Relaxed surfaces of V3Ni10Zn (C2/m)

Miller indices refer to the conventional cell with roughly a = 7.1 Å, b = 6.9 Å, c = 12.7 Å, beta = 98.1°. A slab's termination, or an adsorbate's site, needn't be the most stable one. Unless it was free, the lattice is the bulk crystal's, which may come from another functional.

A (001) slab (20 Ni, 6 V and 2 Zn atoms), relaxed in RPBE:
28
Lattice="5.0478 0 0 -0.0931 5.047 0 0 0 25.6453" pbc="T T F"
Zn 3.745 1.279 7.147
Ni 1.221 1.278 7.481
Ni 1.176 3.801 7.495
Ni 3.699 3.803 7.481
Ni 2.563 0.074 9.168
Ni 4.928 2.483 9.168
V 2.411 2.589 9.208
V -0.061 5.016 9.208
Ni 1.222 1.279 11.006
Ni 3.745 1.279 11.026
Ni 1.175 3.802 10.993
Ni 3.699 3.802 11.006
V 2.51 0.02 12.823
Ni 5.036 0.012 12.823
Ni 2.455 2.545 12.823
V 4.981 2.537 12.823
Ni 1.221 1.279 14.639
Ni 3.745 1.279 14.619
Ni 3.699 3.802 14.639
Ni 1.175 3.802 14.652
V 2.411 2.588 16.438
V -0.061 5.015 16.438
Ni 2.563 0.074 16.477
Ni 4.928 2.483 16.477
Ni 1.222 1.279 18.164
Ni 1.174 3.803 18.15
Ni 3.698 3.801 18.164
Zn 3.746 1.279 18.499

A (001) slab with O added as an adsorbate (20 Ni, 1 O, 6 V and 2 Zn atoms), relaxed in RPBE with the first 20 atoms held:
29
Lattice="5.0478 0 0 -0.0931 5.047 0 0 0 25.6453" pbc="T T F"
Zn 3.745 1.279 5.897
Ni 1.221 1.278 6.231
Ni 1.176 3.801 6.245
Ni 3.699 3.803 6.231
Ni 2.563 0.074 7.918
Ni 4.928 2.483 7.918
V 2.411 2.589 7.958
V -0.061 5.016 7.958
Ni 1.175 3.802 9.743
Ni 1.222 1.279 9.756
Ni 3.745 1.279 9.776
Ni 3.699 3.802 9.756
V 2.51 0.02 11.573
Ni 5.036 0.012 11.573
Ni 2.455 2.545 11.573
V 4.981 2.537 11.573
Ni 1.221 1.279 13.389
Ni 3.745 1.279 13.369
Ni 1.175 3.802 13.402
Ni 3.699 3.802 13.389
Ni 2.56 0.07 15.126
V 2.393 2.582 15.166
V -0.067 4.997 15.166
Ni 4.925 2.48 15.343
Ni 1.312 1.183 16.981
Ni 1.167 3.793 16.973
Ni 3.604 3.889 16.98
Zn 3.838 1.373 17.274
O 2.319 4.964 18.009

A (001) slab with O added as an adsorbate (20 Ni, 1 O, 6 V and 2 Zn atoms), relaxed in RPBE with the first 20 atoms held:
29
Lattice="5.0478 0 0 -0.0931 5.047 0 0 0 25.6453" pbc="T T F"
Zn 3.745 1.279 5.897
Ni 1.221 1.278 6.231
Ni 1.176 3.801 6.245
Ni 3.699 3.803 6.231
Ni 2.563 0.074 7.918
Ni 4.928 2.483 7.918
V 2.411 2.589 7.958
V -0.061 5.016 7.958
Ni 1.175 3.802 9.743
Ni 1.222 1.279 9.756
Ni 3.745 1.279 9.776
Ni 3.699 3.802 9.756
V 2.51 0.02 11.573
Ni 5.036 0.012 11.573
Ni 2.455 2.545 11.573
V 4.981 2.537 11.573
Ni 1.221 1.279 13.389
Ni 3.745 1.279 13.369
Ni 1.175 3.802 13.402
Ni 3.699 3.802 13.389
V 5.045 0.003 15.245
Ni 2.556 0.061 15.189
Ni 4.941 2.49 15.189
V 2.441 2.559 15.151
Ni 1.32 1.381 16.977
Ni 1.239 3.74 16.982
Ni 3.598 3.702 16.977
O -0.089 5.043 17.251
Zn 3.617 1.404 17.401

A (001) slab with CO added as an adsorbate (1 C, 20 Ni, 1 O, 6 V and 2 Zn atoms), relaxed in RPBE with the first 20 atoms held:
30
Lattice="5.0478 0 0 -0.0931 5.047 0 0 0 25.6453" pbc="T T F"
Zn 3.745 1.279 5.897
Ni 1.221 1.278 6.231
Ni 1.176 3.801 6.245
Ni 3.699 3.803 6.231
Ni 2.563 0.074 7.918
Ni 4.928 2.483 7.918
V 2.411 2.589 7.958
V -0.061 5.016 7.958
Ni 1.175 3.802 9.743
Ni 1.222 1.279 9.756
Ni 3.745 1.279 9.776
Ni 3.699 3.802 9.756
V 2.51 0.02 11.573
Ni 5.036 0.012 11.573
Ni 2.455 2.545 11.573
V 4.981 2.537 11.573
Ni 1.221 1.279 13.389
Ni 3.745 1.279 13.369
Ni 1.175 3.802 13.402
Ni 3.699 3.802 13.389
Ni 2.518 0.121 15.237
Ni 4.972 2.437 15.234
V 2.421 2.616 15.187
V -0.07 4.989 15.19
Ni 1.175 3.802 16.906
Ni 3.699 3.8 16.878
Ni 1.223 1.281 17.138
Zn 3.747 1.274 17.223
C 1.229 1.334 18.917
O 1.229 1.371 20.078

A (001) slab with CO added as an adsorbate (1 C, 20 Ni, 1 O, 6 V and 2 Zn atoms), relaxed in RPBE with the first 20 atoms held:
30
Lattice="5.0478 0 0 -0.0931 5.047 0 0 0 25.6453" pbc="T T F"
Zn 3.745 1.279 5.897
Ni 1.221 1.278 6.231
Ni 1.176 3.801 6.245
Ni 3.699 3.803 6.231
Ni 2.563 0.074 7.918
Ni 4.928 2.483 7.918
V 2.411 2.589 7.958
V -0.061 5.016 7.958
Ni 1.175 3.802 9.743
Ni 1.222 1.279 9.756
Ni 3.745 1.279 9.776
Ni 3.699 3.802 9.756
V 2.51 0.02 11.573
Ni 5.036 0.012 11.573
Ni 2.455 2.545 11.573
V 4.981 2.537 11.573
Ni 1.221 1.279 13.389
Ni 3.745 1.279 13.369
Ni 1.175 3.802 13.402
Ni 3.699 3.802 13.389
Ni 2.571 0.032 15.19
Ni 4.916 2.531 15.235
V 2.41 2.554 15.169
V -0.058 5.025 15.211
Ni 1.254 1.255 16.891
Ni 1.184 3.747 16.992
Ni 3.614 3.723 17.045
Zn 3.825 1.219 17.233
C 2.37 3.78 18.515
O 2.318 3.847 19.689

A (001) slab with CO added as an adsorbate (1 C, 20 Ni, 1 O, 6 V and 2 Zn atoms), relaxed in RPBE with the first 20 atoms held:
30
Lattice="5.0478 0 0 -0.0931 5.047 0 0 0 25.6453" pbc="T T F"
Zn 3.745 1.279 5.897
Ni 1.221 1.278 6.231
Ni 1.176 3.801 6.245
Ni 3.699 3.803 6.231
Ni 2.563 0.074 7.918
Ni 4.928 2.483 7.918
V 2.411 2.589 7.958
V -0.061 5.016 7.958
Ni 1.175 3.802 9.743
Ni 1.222 1.279 9.756
Ni 3.745 1.279 9.776
Ni 3.699 3.802 9.756
V 2.51 0.02 11.573
Ni 5.036 0.012 11.573
Ni 2.455 2.545 11.573
V 4.981 2.537 11.573
Ni 1.221 1.279 13.389
Ni 3.745 1.279 13.369
Ni 1.175 3.802 13.402
Ni 3.699 3.802 13.389
V -0.065 5.019 15.128
Ni 2.555 0.084 15.249
Ni 4.919 2.489 15.25
V 2.407 2.593 15.161
Ni 1.258 3.72 16.962
Ni 0.933 1.069 17.06
Ni 3.902 4.093 17.057
Zn 3.478 1.54 17.289
C 0.327 4.639 18.402
O 0.272 4.687 19.586
